Relaxed structures from a DFT study of an N vacancy near the interface of pseudomorphic Al0.25Ga0.75N on GaN(0001)

They can include metastable forms and reference structures, such as a clean host or a free molecule. Learned potentials proposed many of the starting structures, and made any amorphous part.

A periodic cell (Al20Ga140N159, charge -2, net moment 1 μB), relaxed in r2SCAN:
319
Lattice="12.7344 0 0 0 11.0283 0 0 0 25.7721" pbc="T T T"
N 3.177 1.843 0.67
N 9.555 1.845 0.669
N 12.733 1.841 0.714
N 6.366 1.855 0.718
N 1.582 4.593 0.711
N 4.763 4.599 0.717
N 7.968 4.598 0.715
N 11.149 4.594 0.71
N 3.132 7.369 0.701
N 9.599 7.37 0.698
N 12.733 7.352 0.665
N 1.588 10.114 0.716
N 4.773 10.127 0.729
N 7.958 10.127 0.728
N 11.143 10.115 0.715
Ga 4.859 6.549 1.237
Ga 7.866 6.552 1.22
Ga 1.597 0.924 1.339
Ga 4.773 0.93 1.343
Ga 7.958 0.931 1.342
Ga 11.133 0.925 1.339
Ga 3.184 3.682 1.34
Ga 6.365 3.705 1.341
Ga 9.547 3.684 1.339
Ga 12.732 3.676 1.35
Ga 1.58 6.435 1.338
Ga 11.15 6.436 1.337
Ga 3.191 9.194 1.347
Ga 9.539 9.194 1.346
Ga 12.732 9.183 1.335
Ga 6.364 9.074 1.367
N 7.939 6.455 3.244
N 1.59 0.928 3.297
N 4.768 0.939 3.3
N 7.961 0.939 3.299
N 11.138 0.929 3.296
N 3.177 3.685 3.296
N 6.364 3.687 3.296
N 9.551 3.687 3.295
N 12.731 3.683 3.302
N 1.585 6.441 3.295
N 11.141 6.441 3.294
N 4.784 6.451 3.256
N 3.18 9.203 3.303
N 6.364 9.226 3.349
N 9.549 9.204 3.301
N 12.732 9.195 3.293
Ga 12.732 1.844 3.93
Ga 3.18 1.852 3.933
Ga 6.365 1.853 3.928
Ga 9.548 1.853 3.933
Ga 1.59 4.605 3.93
Ga 4.774 4.621 3.901
Ga 7.953 4.625 3.898
Ga 11.139 4.606 3.929
Ga 3.194 7.357 3.906
Ga 6.363 7.371 3.919
Ga 9.531 7.357 3.901
Ga 12.731 7.359 3.932
Ga 1.589 10.115 3.928
Ga 4.77 10.128 3.936
Ga 7.959 10.129 3.935
Ga 11.14 10.116 3.927
N 3.179 1.848 5.89
N 6.364 1.848 5.888
N 9.55 1.849 5.89
N 12.732 1.845 5.888
N 1.588 4.603 5.888
N 4.771 4.606 5.873
N 7.957 4.608 5.87
N 11.141 4.603 5.887
N 3.182 7.36 5.875
N 6.364 7.36 5.887
N 9.545 7.359 5.872
N 12.731 7.361 5.888
N 1.587 10.117 5.887
N 4.766 10.123 5.898
N 7.962 10.123 5.897
N 11.141 10.117 5.887
Ga 1.589 0.926 6.521
Ga 4.772 0.93 6.523
Ga 7.957 0.93 6.523
Ga 11.139 0.926 6.521
Ga 3.184 3.688 6.515
Ga 6.365 3.69 6.508
Ga 9.544 3.689 6.514
Ga 12.731 3.684 6.521
Ga 1.592 6.442 6.515
Ga 4.773 6.441 6.512
Ga 7.955 6.442 6.512
Ga 11.135 6.443 6.513
Ga 3.18 9.195 6.519
Ga 6.364 9.2 6.511
Ga 9.549 9.195 6.517
Ga 12.731 9.198 6.52
N 1.59 0.924 8.479
N 4.773 0.927 8.481
N 7.957 0.926 8.481
N 11.14 0.924 8.479
N 3.182 3.683 8.475
N 6.365 3.684 8.474
N 9.547 3.683 8.475
N 12.732 3.681 8.482
N 1.59 6.439 8.475
N 4.772 6.439 8.474
N 7.958 6.439 8.474
N 11.139 6.439 8.474
N 3.18 9.194 8.481
N 6.365 9.196 8.475
N 9.55 9.194 8.48
N 12.732 9.196 8.479
Ga 3.181 1.845 9.11
Ga 6.365 1.845 9.111
Ga 9.549 1.845 9.11
Ga 12.732 1.841 9.114
Ga 1.592 4.601 9.111
Ga 4.773 4.602 9.11
Ga 7.957 4.602 9.11
Ga 11.138 4.602 9.11
Ga 3.182 7.355 9.112
Ga 6.365 7.358 9.105
Ga 9.548 7.355 9.111
Ga 12.732 7.356 9.108
Ga 1.589 10.114 9.114
Ga 4.775 10.115 9.11
Ga 7.955 10.115 9.109
Ga 11.141 10.114 9.113
N 3.181 1.841 11.067
N 6.365 1.839 11.072
N 9.549 1.841 11.067
N 12.732 1.837 11.073
N 1.592 4.599 11.071
N 4.771 4.599 11.071
N 7.959 4.599 11.071
N 11.138 4.599 11.071
N 3.181 7.351 11.072
N 6.365 7.354 11.064
N 9.548 7.351 11.072
N 12.732 7.354 11.066
N 1.587 10.113 11.073
N 4.775 10.113 11.071
N 7.954 10.113 11.071
N 11.143 10.113 11.073
Ga 1.591 0.922 11.709
Ga 4.772 0.922 11.707
Ga 7.958 0.922 11.707
Ga 11.139 0.922 11.709
Ga 3.182 3.676 11.708
Ga 6.365 3.678 11.697
Ga 9.548 3.676 11.708
Ga 12.732 3.678 11.696
Ga 1.588 6.436 11.708
Ga 4.775 6.436 11.707
Ga 7.955 6.436 11.707
Ga 11.142 6.436 11.708
Ga 3.182 9.192 11.697
Ga 6.365 9.19 11.707
Ga 9.548 9.192 11.697
Ga 12.732 9.19 11.709
N -0.001 3.675 13.647
N 6.366 3.674 13.648
N 3.183 9.189 13.647
N 9.549 9.189 13.647
N 1.622 0.935 13.672
N 4.743 0.935 13.671
N 7.989 0.935 13.671
N 11.11 0.935 13.672
N 3.183 3.638 13.672
N 9.549 3.638 13.672
N 1.559 6.45 13.672
N 4.806 6.45 13.671
N 7.926 6.45 13.671
N 11.172 6.45 13.671
N -0.001 9.153 13.672
N 6.366 9.152 13.671
Ga -0.001 1.837 14.286
Al 3.183 1.836 14.274
Ga 6.366 1.836 14.287
Al 9.549 1.836 14.274
Ga 1.59 4.593 14.286
Ga 4.775 4.593 14.286
Ga 7.957 4.593 14.286
Ga 11.142 4.593 14.286
Al -0.001 7.35 14.274
Ga 3.183 7.351 14.286
Al 6.366 7.351 14.273
Ga 9.549 7.351 14.286
Ga 1.591 10.107 14.287
Ga 4.774 10.107 14.286
Ga 7.958 10.107 14.286
Ga 11.14 10.107 14.287
N 3.184 1.832 16.169
N 9.549 1.832 16.169
N -0.001 1.869 16.244
N 6.366 1.868 16.245
N 1.56 4.572 16.244
N 4.805 4.572 16.244
N 7.926 4.572 16.244
N 11.172 4.572 16.244
N -0.001 7.348 16.168
N 6.366 7.348 16.168
N 3.183 7.384 16.245
N 9.549 7.384 16.245
N 1.623 10.087 16.246
N 4.743 10.086 16.244
N 7.988 10.086 16.244
N 11.109 10.086 16.245
Ga 1.597 0.918 16.85
Ga 11.135 0.918 16.849
Al -0.001 3.671 16.844
Ga 3.183 3.663 16.849
Al 6.366 3.67 16.843
Ga 9.549 3.663 16.848
Ga 1.585 6.432 16.848
Ga 4.781 6.432 16.849
Ga 7.951 6.432 16.848
Ga 11.148 6.432 16.848
Ga -0.001 9.179 16.849
Al 3.184 9.186 16.847
Al 9.548 9.186 16.847
Ga 4.768 0.916 16.852
Ga 7.963 0.916 16.852
Ga 6.366 9.178 16.85
N -0.001 3.668 18.733
N 6.366 3.666 18.732
N 3.186 9.185 18.738
N 9.547 9.185 18.737
N 1.625 0.931 18.806
N 4.742 0.927 18.809
N 7.991 0.927 18.809
N 11.108 0.931 18.805
N 3.183 3.628 18.804
N 9.55 3.628 18.803
N 1.558 6.445 18.803
N 4.808 6.444 18.804
N 7.925 6.444 18.804
N 11.176 6.445 18.803
N 0 9.145 18.805
N 6.367 9.142 18.805
Ga -0.001 1.837 19.413
Al 3.185 1.829 19.414
Ga 6.367 1.836 19.416
Al 9.549 1.828 19.413
Ga 1.586 4.583 19.411
Ga 4.781 4.582 19.411
Ga 7.952 4.581 19.41
Ga 11.147 4.583 19.411
Al 0 7.345 19.41
Al 6.367 7.344 19.412
Ga 3.184 7.352 19.413
Ga 9.551 7.352 19.411
Ga 1.598 10.098 19.414
Ga 4.774 10.094 19.425
Ga 7.959 10.095 19.424
Ga 11.135 10.098 19.414
N 3.186 1.825 21.299
N 9.548 1.825 21.298
N 0.001 7.345 21.293
N 6.367 7.338 21.295
N -0.001 1.867 21.367
N 6.367 1.865 21.369
N 1.559 4.565 21.364
N 4.809 4.563 21.363
N 7.925 4.561 21.36
N 11.175 4.565 21.364
N 3.183 7.383 21.365
N 9.553 7.383 21.362
N 1.626 10.082 21.368
N 4.753 10.072 21.383
N 7.981 10.073 21.382
N 11.108 10.082 21.367
Ga 1.599 0.914 21.979
Ga 4.771 0.909 21.986
Ga 7.962 0.909 21.985
Ga 11.134 0.914 21.979
Al -0.001 3.667 21.976
Ga 3.185 3.658 21.978
Al 6.367 3.665 21.978
Ga 9.548 3.658 21.977
Ga 1.585 6.428 21.974
Ga 4.783 6.425 21.977
Ga 7.953 6.424 21.971
Ga 11.149 6.428 21.973
Ga 6.367 9.146 22.018
Ga 0 9.174 21.978
Al 3.185 9.181 21.982
Al 9.548 9.181 21.981
N 1.626 0.932 23.93
N 4.744 0.923 23.935
N 7.99 0.923 23.934
N 11.107 0.932 23.929
N 3.182 3.623 23.927
N 9.553 3.623 23.925
N -0.001 3.668 23.863
N 6.367 3.667 23.863
N 1.553 6.443 23.921
N 4.801 6.436 23.922
N 7.941 6.432 23.911
N 11.183 6.443 23.919
N 0 9.143 23.928
N 3.185 9.185 23.866
N 9.55 9.186 23.864
N 6.368 9.086 23.991
Ga -0.001 1.836 24.538
Al 3.186 1.828 24.55
Ga 6.367 1.837 24.545
Al 9.547 1.828 24.549
Ga 1.588 4.585 24.535
Ga 7.956 4.582 24.547
Ga 11.145 4.586 24.535
Al 0 7.344 24.544
Ga 3.179 7.351 24.538
Ga 9.558 7.351 24.535
Ga 1.598 10.099 24.541
Ga 11.136 10.099 24.541
Ga 4.778 4.583 24.55
Al 6.377 7.262 24.646
Ga 4.777 10.087 24.566
Ga 7.958 10.087 24.566

A periodic cell (Al20Ga140N159, charge -1), relaxed in r2SCAN:
319
Lattice="12.7344 0 0 0 11.0283 0 0 0 25.7721" pbc="T T T"
N 9.527 1.786 0.674
N 12.717 1.842 0.717
N 3.173 1.907 0.679
N 6.349 1.862 0.723
N 7.995 4.528 0.685
N 1.584 4.609 0.72
N 11.147 4.575 0.708
N 9.601 7.348 0.684
N 3.098 7.393 0.71
N 12.72 7.353 0.668
N 1.547 10.141 0.719
N 11.102 10.098 0.717
N 4.687 10.189 0.713
N 4.81 4.74 0.755
N 7.839 10.016 0.754
Ga 7.852 6.479 1.06
Ga 7.913 0.871 1.34
Ga 11.123 0.906 1.341
Ga 1.593 0.954 1.34
Ga 4.747 0.965 1.348
Ga 9.553 3.637 1.333
Ga 6.369 3.722 1.344
Ga 3.214 3.754 1.346
Ga 1.563 6.447 1.346
Ga 11.14 6.422 1.334
Ga 9.493 9.164 1.342
Ga 12.702 9.185 1.336
Ga 0.002 3.676 1.351
Ga 4.827 6.733 1.398
Ga 6.127 9.024 1.404
Ga 3.136 9.221 1.351
N 7.905 6.46 3.181
N 1.579 0.935 3.299
N 4.753 0.941 3.308
N 7.943 0.928 3.297
N 11.126 0.924 3.3
N 3.17 3.693 3.303
N 6.351 3.688 3.3
N 9.54 3.679 3.291
N 12.724 3.683 3.306
N 1.565 6.446 3.307
N 11.123 6.435 3.293
N 3.156 9.208 3.313
N 9.527 9.197 3.298
N 12.712 9.195 3.296
N 4.741 6.445 3.361
N 6.339 9.221 3.367
Ga 9.531 1.846 3.927
Ga 12.717 1.845 3.93
Ga 3.167 1.859 3.935
Ga 6.355 1.853 3.927
Ga 1.58 4.609 3.934
Ga 4.763 4.612 3.93
Ga 7.942 4.638 3.873
Ga 11.126 4.601 3.924
Ga 9.498 7.343 3.874
Ga 3.156 7.369 3.948
Ga 6.352 7.364 3.932
Ga 12.706 7.359 3.933
Ga 1.566 10.123 3.931
Ga 4.747 10.132 3.95
Ga 7.937 10.119 3.93
Ga 11.117 10.11 3.925
N 3.167 1.85 5.895
N 6.356 1.847 5.89
N 9.537 1.846 5.887
N 12.719 1.845 5.891
N 1.578 4.604 5.895
N 4.763 4.599 5.898
N 7.948 4.611 5.858
N 11.131 4.601 5.885
N 3.161 7.366 5.908
N 6.357 7.359 5.901
N 9.529 7.354 5.859
N 12.716 7.36 5.892
N 1.572 10.12 5.893
N 4.752 10.124 5.909
N 7.949 10.12 5.897
N 11.126 10.115 5.887
Ga 1.577 0.928 6.523
Ga 4.762 0.934 6.526
Ga 7.946 0.926 6.52
Ga 11.126 0.924 6.517
Ga 3.172 3.687 6.525
Ga 6.362 3.689 6.51
Ga 9.532 3.688 6.504
Ga 12.72 3.684 6.521
Ga 1.573 6.441 6.526
Ga 4.762 6.441 6.516
Ga 7.947 6.439 6.514
Ga 11.118 6.442 6.506
Ga 3.163 9.203 6.532
Ga 6.353 9.2 6.514
Ga 9.534 9.188 6.509
Ga 12.717 9.198 6.521
N 1.582 0.924 8.482
N 4.766 0.928 8.485
N 7.95 0.925 8.48
N 11.133 0.923 8.477
N 3.173 3.682 8.484
N 6.362 3.683 8.477
N 9.54 3.682 8.47
N 12.724 3.681 8.482
N 1.579 6.438 8.485
N 4.764 6.439 8.48
N 7.951 6.437 8.477
N 11.13 6.438 8.471
N 3.171 9.197 8.492
N 6.357 9.197 8.479
N 9.542 9.191 8.476
N 12.724 9.196 8.48
Ga 3.174 1.844 9.114
Ga 6.36 1.845 9.111
Ga 9.542 1.845 9.106
Ga 12.724 1.841 9.112
Ga 1.583 4.6 9.114
Ga 4.768 4.601 9.109
Ga 7.953 4.601 9.11
Ga 11.13 4.601 9.106
Ga 3.174 7.355 9.113
Ga 6.358 7.357 9.105
Ga 9.541 7.354 9.11
Ga 12.721 7.356 9.108
Ga 1.579 10.116 9.117
Ga 4.768 10.116 9.113
Ga 7.949 10.113 9.107
Ga 11.132 10.113 9.11
N 3.179 1.84 11.069
N 6.363 1.838 11.071
N 9.547 1.841 11.063
N 12.73 1.837 11.072
N 1.59 4.598 11.073
N 4.77 4.598 11.071
N 7.958 4.598 11.07
N 11.136 4.598 11.068
N 3.179 7.351 11.073
N 6.364 7.354 11.064
N 9.547 7.351 11.07
N 12.729 7.354 11.066
N 1.584 10.113 11.075
N 4.774 10.113 11.073
N 7.953 10.112 11.069
N 11.14 10.112 11.07
Ga 1.589 0.922 11.71
Ga 4.771 0.922 11.708
Ga 7.957 0.921 11.705
Ga 11.137 0.921 11.706
Ga 3.181 3.676 11.708
Ga 6.364 3.678 11.696
Ga 9.547 3.676 11.706
Ga 12.73 3.678 11.696
Ga 1.586 6.436 11.707
Ga 4.774 6.436 11.706
Ga 7.953 6.435 11.706
Ga 11.14 6.435 11.707
Ga 3.18 9.192 11.697
Ga 6.364 9.19 11.706
Ga 9.546 9.191 11.695
Ga 12.729 9.19 11.708
N 0.002 3.674 13.644
N 6.368 3.674 13.645
N 3.185 9.189 13.646
N 9.552 9.188 13.644
N 1.624 0.935 13.671
N 4.745 0.935 13.67
N 7.991 0.935 13.666
N 11.113 0.935 13.667
N 3.185 3.638 13.67
N 9.552 3.638 13.668
N 1.563 6.449 13.669
N 4.808 6.45 13.668
N 7.929 6.449 13.668
N 11.176 6.449 13.668
N 0.002 9.153 13.669
N 6.368 9.152 13.668
Ga 0.002 1.836 14.286
Al 3.186 1.836 14.275
Ga 6.369 1.835 14.285
Al 9.552 1.834 14.271
Ga 1.594 4.593 14.286
Ga 4.777 4.593 14.285
Ga 7.96 4.592 14.284
Ga 11.145 4.592 14.284
Al 0.003 7.35 14.272
Ga 3.186 7.351 14.286
Al 6.369 7.35 14.272
Ga 9.553 7.351 14.284
Ga 1.594 10.107 14.288
Ga 4.777 10.107 14.287
Ga 7.96 10.107 14.283
Ga 11.144 10.107 14.284
N 3.191 1.833 16.169
N 9.556 1.83 16.164
N 0.007 1.868 16.242
N 6.372 1.867 16.241
N 1.569 4.572 16.242
N 4.812 4.573 16.24
N 7.934 4.57 16.24
N 11.182 4.571 16.238
N 0.01 7.348 16.165
N 6.374 7.347 16.165
N 3.191 7.384 16.242
N 9.559 7.383 16.239
N 1.631 10.087 16.244
N 4.75 10.086 16.243
N 7.995 10.086 16.238
N 11.119 10.086 16.239
Ga 7.971 0.916 16.849
Ga 11.143 0.917 16.849
Al 0.009 3.67 16.844
Al 6.371 3.669 16.842
Ga 9.559 3.66 16.843
Ga 4.789 6.431 16.849
Ga 7.96 6.431 16.845
Ga 11.159 6.43 16.843
Ga 0.007 9.178 16.849
Al 3.192 9.185 16.85
Ga 6.373 9.178 16.849
Al 9.557 9.187 16.84
Ga 1.606 0.918 16.852
Ga 4.776 0.916 16.854
Ga 3.192 3.664 16.852
Ga 1.596 6.432 16.851
N 0.015 3.667 18.733
N 6.372 3.664 18.729
N 3.196 9.182 18.741
N 9.559 9.189 18.727
N 1.637 0.932 18.806
N 4.752 0.927 18.809
N 8 0.927 18.804
N 11.121 0.929 18.802
N 3.197 3.631 18.806
N 9.566 3.622 18.795
N 1.576 6.445 18.805
N 4.822 6.445 18.801
N 7.941 6.441 18.799
N 11.195 6.442 18.794
N 0.012 9.145 18.802
N 6.377 9.143 18.802
Ga 0.011 1.837 19.415
Al 3.196 1.832 19.418
Ga 6.378 1.835 19.418
Al 9.56 1.824 19.411
Ga 1.6 4.583 19.417
Ga 4.794 4.588 19.42
Ga 7.965 4.572 19.396
Ga 11.161 4.581 19.407
Al 0.017 7.345 19.409
Ga 3.202 7.35 19.423
Al 6.38 7.343 19.408
Ga 9.572 7.355 19.395
Ga 1.61 10.099 19.417
Ga 4.784 10.095 19.425
Ga 7.971 10.095 19.42
Ga 11.147 10.097 19.413
N 3.199 1.835 21.304
N 9.559 1.813 21.296
N 7.942 4.54 21.339
N 0.025 7.345 21.292
N 6.392 7.337 21.29
N 9.587 7.389 21.337
N 0.012 1.866 21.369
N 6.379 1.863 21.371
N 1.577 4.567 21.37
N 4.826 4.577 21.375
N 11.192 4.562 21.358
N 3.212 7.38 21.379
N 1.639 10.084 21.37
N 4.764 10.074 21.382
N 7.995 10.072 21.375
N 11.122 10.079 21.366
Ga 7.997 6.408 21.915
Ga 1.613 0.918 21.984
Ga 4.782 0.912 21.987
Ga 7.972 0.902 21.991
Ga 11.148 0.91 21.98
Ga 9.568 3.646 21.968
Al 0.017 3.667 21.977
Ga 3.206 3.668 21.992
Al 6.38 3.665 21.979
Ga 1.607 6.429 21.981
Ga 4.819 6.437 22.007
Ga 11.172 6.425 21.965
Ga 6.381 9.148 22.01
Ga 0.013 9.173 21.979
Al 3.198 9.182 21.986
Al 9.56 9.179 21.976
N 8.025 6.389 23.826
N 1.64 0.943 23.936
N 4.748 0.931 23.933
N 7.99 0.907 23.946
N 11.119 0.922 23.93
N 3.213 3.65 23.945
N 9.58 3.594 23.915
N 0.021 3.667 23.865
N 6.374 3.669 23.866
N 1.583 6.45 23.927
N 11.217 6.434 23.912
N 0.007 9.143 23.931
N 3.186 9.19 23.869
N 9.55 9.181 23.863
N 4.87 6.472 23.973
N 6.373 9.085 23.978
Ga 0.005 1.836 24.54
Ga 6.37 1.838 24.548
Ga 1.604 4.594 24.543
Ga 7.988 4.555 24.518
Ga 11.16 4.576 24.53
Al 0.021 7.344 24.547
Ga 9.592 7.339 24.516
Ga 1.6 10.108 24.543
Ga 11.136 10.091 24.541
Al 3.198 1.85 24.556
Al 9.553 1.805 24.551
Ga 4.81 4.621 24.581
Al 6.523 7.255 24.593
Ga 3.208 7.361 24.553
Ga 4.776 10.094 24.557
Ga 7.946 10.066 24.581

A periodic cell (Al20Ga140N159, net moment 1 μB), relaxed in r2SCAN:
319
Lattice="12.7344 0 0 0 11.0283 0 0 0 25.7721" pbc="T T T"
N 9.532 1.807 0.67
N 12.723 1.842 0.713
N 3.182 1.878 0.672
N 6.355 1.852 0.716
N 1.588 4.603 0.715
N 7.974 4.561 0.697
N 11.143 4.583 0.709
N 4.803 4.689 0.733
N 3.142 7.379 0.708
N 9.573 7.351 0.697
N 12.726 7.354 0.666
N 7.884 10.043 0.733
N 1.567 10.129 0.713
N 4.725 10.146 0.709
N 11.116 10.103 0.713
Ga 7.912 6.451 1.22
Ga 1.593 0.943 1.339
Ga 4.758 0.946 1.345
Ga 7.931 0.891 1.34
Ga 11.129 0.914 1.34
Ga 9.554 3.649 1.338
Ga 3.2 3.72 1.343
Ga 6.367 3.698 1.349
Ga 1.574 6.441 1.343
Ga 11.146 6.426 1.338
Ga 9.521 9.178 1.348
Ga 12.715 9.187 1.337
Ga 0.001 3.676 1.351
Ga 4.813 6.597 1.361
Ga 6.237 9.089 1.363
Ga 3.152 9.21 1.351
N 7.931 6.446 3.231
N 1.587 0.929 3.295
N 4.763 0.928 3.299
N 7.95 0.92 3.293
N 11.133 0.922 3.295
N 3.179 3.686 3.296
N 6.359 3.68 3.299
N 9.545 3.674 3.291
N 12.73 3.68 3.302
N 1.579 6.441 3.298
N 4.766 6.445 3.318
N 11.134 6.434 3.292
N 3.168 9.2 3.304
N 6.351 9.195 3.32
N 9.538 9.192 3.298
N 12.722 9.192 3.293
Ga 3.175 1.849 3.936
Ga 6.36 1.843 3.932
Ga 9.54 1.839 3.932
Ga 12.725 1.841 3.932
Ga 1.586 4.602 3.935
Ga 4.771 4.604 3.93
Ga 7.952 4.612 3.905
Ga 11.135 4.596 3.93
Ga 9.528 7.348 3.905
Ga 3.17 7.363 3.939
Ga 6.362 7.356 3.943
Ga 12.721 7.356 3.936
Ga 1.577 10.118 3.933
Ga 4.758 10.119 3.94
Ga 7.947 10.111 3.929
Ga 11.13 10.11 3.93
N 3.176 1.844 5.89
N 6.361 1.842 5.887
N 9.543 1.84 5.886
N 12.727 1.841 5.888
N 1.586 4.599 5.889
N 4.77 4.599 5.888
N 7.954 4.603 5.87
N 11.136 4.597 5.885
N 3.174 7.358 5.893
N 6.364 7.354 5.896
N 9.539 7.351 5.87
N 12.726 7.356 5.889
N 1.582 10.114 5.888
N 4.765 10.115 5.894
N 7.952 10.112 5.887
N 11.134 10.111 5.886
Ga 1.584 0.923 6.525
Ga 4.769 0.925 6.526
Ga 7.952 0.921 6.523
Ga 11.134 0.921 6.522
Ga 3.178 3.681 6.525
Ga 6.364 3.682 6.518
Ga 9.542 3.681 6.516
Ga 12.727 3.679 6.524
Ga 1.583 6.437 6.526
Ga 4.768 6.436 6.524
Ga 7.954 6.434 6.524
Ga 11.131 6.436 6.517
Ga 3.174 9.196 6.528
Ga 6.36 9.195 6.523
Ga 9.542 9.189 6.518
Ga 12.725 9.194 6.524
N 1.587 0.921 8.48
N 4.771 0.922 8.48
N 7.954 0.92 8.478
N 11.137 0.92 8.478
N 3.179 3.679 8.48
N 6.364 3.679 8.477
N 9.545 3.678 8.473
N 12.729 3.678 8.481
N 1.586 6.435 8.48
N 4.77 6.435 8.479
N 7.955 6.434 8.478
N 11.136 6.435 8.474
N 3.177 9.193 8.485
N 6.362 9.193 8.479
N 9.545 9.19 8.477
N 12.729 9.193 8.479
Ga 3.179 1.841 9.115
Ga 6.363 1.84 9.115
Ga 9.546 1.841 9.111
Ga 12.729 1.838 9.116
Ga 1.588 4.598 9.117
Ga 4.771 4.598 9.115
Ga 7.956 4.597 9.115
Ga 11.136 4.598 9.113
Ga 3.179 7.353 9.117
Ga 6.363 7.354 9.113
Ga 9.546 7.352 9.115
Ga 12.728 7.354 9.113
Ga 1.585 10.112 9.117
Ga 4.772 10.113 9.117
Ga 7.954 10.111 9.114
Ga 11.137 10.111 9.114
N 3.181 1.839 11.068
N 6.365 1.836 11.072
N 9.549 1.839 11.065
N 12.732 1.836 11.072
N 1.592 4.597 11.073
N 4.771 4.597 11.072
N 7.959 4.597 11.072
N 11.138 4.597 11.07
N 9.549 7.35 11.072
N 3.181 7.35 11.073
N 6.365 7.352 11.067
N 12.732 7.352 11.066
N 1.587 10.111 11.074
N 4.775 10.111 11.073
N 7.954 10.111 11.071
N 11.142 10.111 11.071
Ga 1.591 0.92 11.711
Ga 4.772 0.92 11.711
Ga 7.958 0.92 11.709
Ga 11.138 0.92 11.709
Ga 3.182 3.675 11.711
Ga 6.365 3.676 11.7
Ga 9.549 3.674 11.71
Ga 12.732 3.676 11.698
Ga 1.588 6.434 11.71
Ga 4.775 6.434 11.71
Ga 7.955 6.434 11.71
Ga 11.142 6.434 11.71
Ga 3.181 9.191 11.7
Ga 6.365 9.189 11.71
Ga 9.548 9.19 11.699
Ga 12.732 9.189 11.71
N 0 3.675 13.646
N 6.367 3.675 13.648
N 3.183 9.189 13.648
N 9.55 9.189 13.647
N 1.623 0.936 13.672
N 4.744 0.935 13.671
N 7.99 0.936 13.67
N 11.111 0.935 13.67
N 3.184 3.639 13.671
N 9.551 3.639 13.67
N 1.561 6.45 13.671
N 7.928 6.449 13.671
N 11.174 6.45 13.671
N 4.807 6.45 13.671
N 0 9.153 13.671
N 6.367 9.153 13.671
Ga 0 1.837 14.287
Al 3.184 1.837 14.275
Ga 6.367 1.837 14.287
Al 9.551 1.836 14.273
Ga 1.592 4.594 14.287
Ga 4.776 4.594 14.287
Ga 7.959 4.593 14.287
Ga 11.143 4.593 14.286
Al 0.001 7.351 14.274
Ga 3.184 7.351 14.287
Al 6.368 7.351 14.275
Ga 9.551 7.351 14.286
Ga 1.593 10.108 14.288
Ga 4.775 10.108 14.288
Ga 7.959 10.108 14.286
Ga 11.143 10.108 14.286
N 3.187 1.836 16.17
N 9.553 1.834 16.168
N 0.003 1.871 16.244
N 6.369 1.87 16.244
N 1.564 4.575 16.244
N 4.809 4.575 16.244
N 7.93 4.574 16.244
N 11.177 4.574 16.242
N 0.004 7.35 16.168
N 6.37 7.35 16.169
N 3.187 7.386 16.245
N 9.554 7.385 16.244
N 1.626 10.089 16.245
N 4.747 10.088 16.245
N 7.991 10.089 16.243
N 11.114 10.089 16.243
Ga 1.601 0.92 16.849
Ga 7.967 0.919 16.848
Ga 11.139 0.92 16.848
Al 0.003 3.673 16.843
Ga 3.187 3.667 16.849
Al 6.369 3.672 16.843
Ga 9.554 3.665 16.845
Ga 1.59 6.434 16.849
Ga 4.784 6.434 16.849
Ga 7.956 6.433 16.847
Ga 11.153 6.433 16.845
Ga 0.003 9.181 16.848
Al 3.186 9.188 16.847
Ga 6.369 9.181 16.849
Al 9.553 9.189 16.842
Ga 4.771 0.919 16.85
N 0.006 3.672 18.735
N 6.369 3.67 18.735
N 3.189 9.186 18.74
N 9.554 9.189 18.734
N 1.63 0.935 18.806
N 4.746 0.933 18.809
N 7.995 0.932 18.806
N 11.114 0.934 18.805
N 3.189 3.635 18.807
N 9.557 3.63 18.802
N 1.566 6.449 18.807
N 4.814 6.449 18.807
N 7.932 6.447 18.806
N 11.184 6.448 18.801
N 0.004 9.149 18.805
N 6.371 9.147 18.807
Ga 0.004 1.841 19.41
Al 3.188 1.835 19.412
Ga 6.371 1.84 19.412
Al 9.555 1.831 19.409
Ga 1.592 4.588 19.411
Ga 4.786 4.589 19.413
Ga 7.959 4.582 19.402
Ga 11.154 4.587 19.407
Al 0.007 7.349 19.407
Al 6.373 7.348 19.408
Ga 3.191 7.354 19.414
Ga 9.561 7.357 19.401
Ga 1.601 10.103 19.411
Ga 4.775 10.101 19.415
Ga 7.967 10.101 19.413
Ga 11.141 10.102 19.41
N 3.19 1.838 21.302
N 9.553 1.826 21.298
N 0.011 7.349 21.296
N 6.379 7.345 21.3
N 0.005 1.871 21.368
N 6.372 1.87 21.371
N 1.567 4.572 21.369
N 4.816 4.578 21.374
N 7.934 4.559 21.358
N 11.182 4.569 21.364
N 3.196 7.385 21.376
N 9.567 7.389 21.357
N 1.63 10.088 21.369
N 4.752 10.083 21.377
N 7.991 10.081 21.374
N 11.114 10.085 21.367
Ga 7.976 6.421 21.939
Ga 1.604 0.922 21.976
Ga 4.773 0.92 21.976
Ga 7.968 0.914 21.979
Ga 11.141 0.916 21.974
Al 0.007 3.671 21.973
Ga 3.192 3.668 21.98
Al 6.372 3.67 21.974
Ga 9.56 3.656 21.968
Ga 1.593 6.433 21.974
Ga 4.795 6.436 21.98
Ga 11.161 6.43 21.966
Ga 0.004 9.179 21.973
Al 3.187 9.188 21.976
Ga 6.372 9.17 21.981
Al 9.555 9.186 21.973
N 1.632 0.944 23.932
N 4.742 0.935 23.93
N 7.989 0.921 23.939
N 11.111 0.931 23.929
N 3.198 3.646 23.938
N 9.563 3.615 23.923
N 0.009 3.673 23.865
N 6.369 3.673 23.866
N 7.97 6.423 23.888
N 11.194 6.443 23.92
N 1.569 6.452 23.927
N 0.001 9.147 23.929
N 3.181 9.192 23.865
N 9.548 9.186 23.865
N 4.839 6.465 23.959
N 6.367 9.118 23.961
Ga 0.001 1.841 24.534
Al 3.189 1.846 24.547
Ga 6.366 1.839 24.538
Al 9.55 1.82 24.545
Ga 1.594 4.594 24.536
Ga 7.971 4.567 24.524
Ga 11.153 4.584 24.53
Al 0.009 7.349 24.542
Al 6.437 7.309 24.505
Ga 3.186 7.364 24.54
Ga 9.576 7.351 24.523
Ga 1.592 10.111 24.535
Ga 4.763 10.105 24.541
Ga 11.137 10.101 24.535
Ga 4.794 4.603 24.555
Ga 7.957 10.089 24.555
